Relaxed surfaces of CaPdInPb (Cmc21)

Miller indices refer to the conventional cell with roughly a = 4.5 Å, b = 10.8 Å, c = 8.0 Å. A slab's termination, or an adsorbate's site, needn't be the most stable one. Unless it was free, the lattice is the bulk crystal's, which may come from another functional.

A (010) slab (4 Ca, 4 In, 4 Pb and 4 Pd atoms), relaxed in r2SCAN:
16
Lattice="4.5277 0 0 0 7.6802 0 0 0 24.4749" pbc="T T F"
Ca 0 5.694 7.834
Pb 2.264 0.401 8.186
In 2.264 3.427 8.358
Pd 0 1.951 9.127
Pd 2.264 5.784 10.017
In 0 7.322 10.597
Pb 0 4.192 10.834
Ca 2.264 1.888 11.482
Ca 2.264 5.728 12.993
Pb 0 0.352 13.641
In 0 3.482 13.878
Pd 2.264 1.944 14.458
Pd 0 5.792 15.347
In 2.264 7.267 16.116
Pb 2.264 4.241 16.288
Ca 0 1.853 16.641

A (010) slab with H added as an adsorbate (8 Ca, 1 H, 8 In, 8 Pb and 8 Pd atoms), relaxed in r2SCAN with the first 18 atoms held:
33
Lattice="4.5277 7.6802 0 -4.5277 7.6802 0 0 0 24.4749" pbc="T T F"
Ca 0 5.694 6.584
Ca 0 13.374 6.584
Pb -2.264 8.081 6.936
Pb 2.264 8.081 6.936
In -2.264 11.108 7.108
In 2.264 11.108 7.108
Pd 0 1.951 7.877
Pd 0 9.632 7.877
Pd -2.264 5.784 8.767
Pd 2.264 5.784 8.767
In 0 7.322 9.347
In 0 15.002 9.347
Pb 0 4.192 9.584
Pb 0 11.872 9.584
Ca -2.264 9.569 10.232
Ca 2.264 9.569 10.232
Ca -2.264 5.728 11.743
Ca 2.264 5.728 11.743
Pb 0.002 8.041 12.345
Pb 0.004 0.316 12.352
In 0.004 3.425 12.604
In -0.006 11.191 12.661
Pd -2.271 9.576 13.202
Pd 2.273 9.584 13.187
Pd -0.025 5.744 14.039
Pd -0.003 13.505 14.218
In 2.15 7.243 14.831
In -2.149 7.257 14.881
Pb -2.209 4.181 14.992
Pb 2.195 4.186 14.998
Ca -0.009 1.678 15.351
Ca 0 9.579 15.401
H 0.206 14.61 15.507

A (010) slab with H added as an adsorbate (8 Ca, 1 H, 8 In, 8 Pb and 8 Pd atoms), relaxed in r2SCAN with the first 18 atoms held:
33
Lattice="4.5277 7.6802 0 -4.5277 7.6802 0 0 0 24.4749" pbc="T T F"
Ca 0 5.694 6.584
Ca 0 13.374 6.584
Pb -2.264 8.081 6.936
Pb 2.264 8.081 6.936
In -2.264 11.108 7.108
In 2.264 11.108 7.108
Pd 0 1.951 7.877
Pd 0 9.632 7.877
Pd -2.264 5.784 8.767
Pd 2.264 5.784 8.767
In 0 7.322 9.347
In 0 15.002 9.347
Pb 0 4.192 9.584
Pb 0 11.872 9.584
Ca -2.264 9.569 10.232
Ca 2.264 9.569 10.232
Ca -2.264 5.728 11.743
Ca 2.264 5.728 11.743
Pb 0.029 0.365 12.402
Pb -0.029 8.045 12.402
In 0.01 3.488 12.643
In -0.01 11.168 12.643
Pd 2.264 9.603 13.12
Pd -2.264 9.619 13.252
Pd -0.016 5.795 14.127
Pd 0.016 13.475 14.127
In 2.264 7.156 14.704
In -2.264 7.288 14.91
Pb -2.264 4.236 14.977
Pb 2.264 4.157 15.077
Ca -0.152 1.781 15.437
Ca 0.152 9.461 15.437
H 2.264 8.436 16.203

A (010) slab with CO added as an adsorbate (1 C, 8 Ca, 8 In, 1 O, 8 Pb and 8 Pd atoms), relaxed in r2SCAN with the first 18 atoms held:
34
Lattice="4.5277 7.6802 0 -4.5277 7.6802 0 0 0 24.4749" pbc="T T F"
Ca 0 5.694 6.584
Ca 0 13.374 6.584
Pb -2.264 8.081 6.936
Pb 2.264 8.081 6.936
In -2.264 11.108 7.108
In 2.264 11.108 7.108
Pd 0 1.951 7.877
Pd 0 9.632 7.877
Pd -2.264 5.784 8.767
Pd 2.264 5.784 8.767
In 0 7.322 9.347
In 0 15.002 9.347
Pb 0 4.192 9.584
Pb 0 11.872 9.584
Ca -2.264 9.569 10.232
Ca 2.264 9.569 10.232
Ca -2.264 5.728 11.743
Ca 2.264 5.728 11.743
Pb 0.012 0.364 12.385
Pb -0.009 8.042 12.392
In -0.001 3.469 12.622
In 0.006 11.152 12.633
Pd -2.261 9.645 13.192
Pd 2.276 9.623 13.192
Pd -0.019 5.784 14.087
Pd -0.018 13.488 14.086
In -2.261 7.286 14.825
In 2.234 7.276 14.751
Pb -2.292 4.231 14.956
Pb 2.268 4.235 15.003
Ca 0.006 1.84 15.47
Ca 0.062 9.523 15.504
C 2.113 9.34 16.894
O 3.146 9.358 17.47

A (010) slab with CO added as an adsorbate (1 C, 8 Ca, 8 In, 1 O, 8 Pb and 8 Pd atoms), relaxed in r2SCAN with the first 18 atoms held:
34
Lattice="4.5277 7.6802 0 -4.5277 7.6802 0 0 0 24.4749" pbc="T T F"
Ca 0 5.694 6.584
Ca 0 13.374 6.584
Pb -2.264 8.081 6.936
Pb 2.264 8.081 6.936
In -2.264 11.108 7.108
In 2.264 11.108 7.108
Pd 0 1.951 7.877
Pd 0 9.632 7.877
Pd -2.264 5.784 8.767
Pd 2.264 5.784 8.767
In 0 7.322 9.347
In 0 15.002 9.347
Pb 0 4.192 9.584
Pb 0 11.872 9.584
Ca -2.264 9.569 10.232
Ca 2.264 9.569 10.232
Ca -2.264 5.728 11.743
Ca 2.264 5.728 11.743
Pb 0 0.402 12.323
Pb 0 7.956 12.405
In 0 11.086 12.571
In 0 3.567 12.685
Pd -2.267 9.63 13.189
Pd 2.267 9.63 13.189
Pd 0 13.428 13.965
Pd 0 5.843 14.482
In -2.518 7.338 14.805
In 2.518 7.338 14.805
Pb -2.427 4.203 15.003
Pb 2.428 4.203 15.003
Ca 0 9.317 15.355
Ca 0 2.09 15.454
C 0 6.373 16.316
O 0 6.505 17.469

A (010) slab with CO added as an adsorbate (1 C, 8 Ca, 8 In, 1 O, 8 Pb and 8 Pd atoms), relaxed in r2SCAN with the first 18 atoms held:
34
Lattice="4.5277 7.6802 0 -4.5277 7.6802 0 0 0 24.4749" pbc="T T F"
Ca 0 5.694 6.584
Ca 0 13.374 6.584
Pb -2.264 8.081 6.936
Pb 2.264 8.081 6.936
In -2.264 11.108 7.108
In 2.264 11.108 7.108
Pd 0 1.951 7.877
Pd 0 9.632 7.877
Pd -2.264 5.784 8.767
Pd 2.264 5.784 8.767
In 0 7.322 9.347
In 0 15.002 9.347
Pb 0 4.192 9.584
Pb 0 11.872 9.584
Ca -2.264 9.569 10.232
Ca 2.264 9.569 10.232
Ca -2.264 5.728 11.743
Ca 2.264 5.728 11.743
Pb 0.001 0.413 12.308
Pb 0 7.967 12.419
In 0 11.087 12.576
In 0.001 3.58 12.696
Pd -2.268 9.646 13.198
Pd 2.269 9.647 13.196
Pd 0.001 13.429 13.953
Pd 0.001 5.872 14.519
In -2.535 7.358 14.776
In 2.537 7.358 14.773
Pb -2.425 4.221 15.014
Pb 2.427 4.22 15.014
Ca 0.002 9.341 15.407
Ca 0 2.113 15.464
C 0.005 6.668 16.241
O 0.008 7.254 17.258
